Relaxed crystal structures

K3AgGe4 (Pmmn), relaxed in r2SCAN:
{"group": "Pmmn", "origin": 2, "cell": {"a": 6.687, "b": 11.851, "c": 6.183}, "sites": [["K", "2a", 0.25, 0.25, 0.0774], ["K", "4e", 0.25, 0.0144, 0.6664], ["Ag", "2b", 0.25, 0.75, 0.8102], ["Ge", "4e", 0.25, 0.6344, 0.1748], ["Ge", "4f", 0.5471, 0.25, 0.5593]]}

Cs3CuGe4 (Cmcm), relaxed in r2SCAN:
{"group": "Cmcm", "cell": {"a": 12.312, "b": 12.372, "c": 7.508}, "sites": [["Cs", "8g", 0.2848, 0.3276, 0.25], ["Cs", "4c", 0, 0.555, 0.25], ["Cu", "4a", 0, 0, 0], ["Ge", "8g", 0.11, 0.0871, 0.25], ["Ge", "8f", 0, 0.2326, 0.0825]]}

Cs3AgGe4 (Pmmn), relaxed in r2SCAN:
{"group": "Pmmn", "origin": 2, "cell": {"a": 7.237, "b": 13.071, "c": 6.272}, "sites": [["Cs", "2a", 0.25, 0.25, 0.0701], ["Cs", "4e", 0.25, 0.0161, 0.6591], ["Ag", "2b", 0.25, 0.75, 0.8024], ["Ge", "4e", 0.25, 0.646, 0.168], ["Ge", "4f", 0.564, 0.25, 0.5668]]}

Cs3AgGe4 (P-4m2), relaxed in r2SCAN:
{"group": "P-4m2", "cell": {"a": 6.972, "c": 6.285}, "sites": [["Cs", "2g", 0, 0.5, 0.1427], ["Cs", "1c", 0.5, 0.5, 0.5], ["Ag", "1a", 0, 0, 0], ["Ge", "4j", 0.1945, 0, 0.3665]]}

Cs3AgSi4 (Pmmn), relaxed in r2SCAN:
{"group": "Pmmn", "origin": 2, "cell": {"a": 7.22, "b": 12.993, "c": 6.095}, "sites": [["Cs", "2a", 0.25, 0.25, 0.0685], ["Cs", "4e", 0.25, 0.0188, 0.6528], ["Ag", "2b", 0.25, 0.75, 0.7998], ["Si", "4e", 0.25, 0.6521, 0.1687], ["Si", "4f", 0.5756, 0.25, 0.5719]]}

Cs3CuGe4 (Pmmn), relaxed in r2SCAN:
{"group": "Pmmn", "origin": 2, "cell": {"a": 7.279, "b": 13.238, "c": 5.917}, "sites": [["Cs", "2a", 0.25, 0.25, 0.0596], ["Cs", "4e", 0.25, 0.0157, 0.651], ["Cu", "2b", 0.25, 0.75, 0.8005], ["Ge", "4e", 0.25, 0.6499, 0.1533], ["Ge", "4f", 0.5687, 0.25, 0.5539]]}
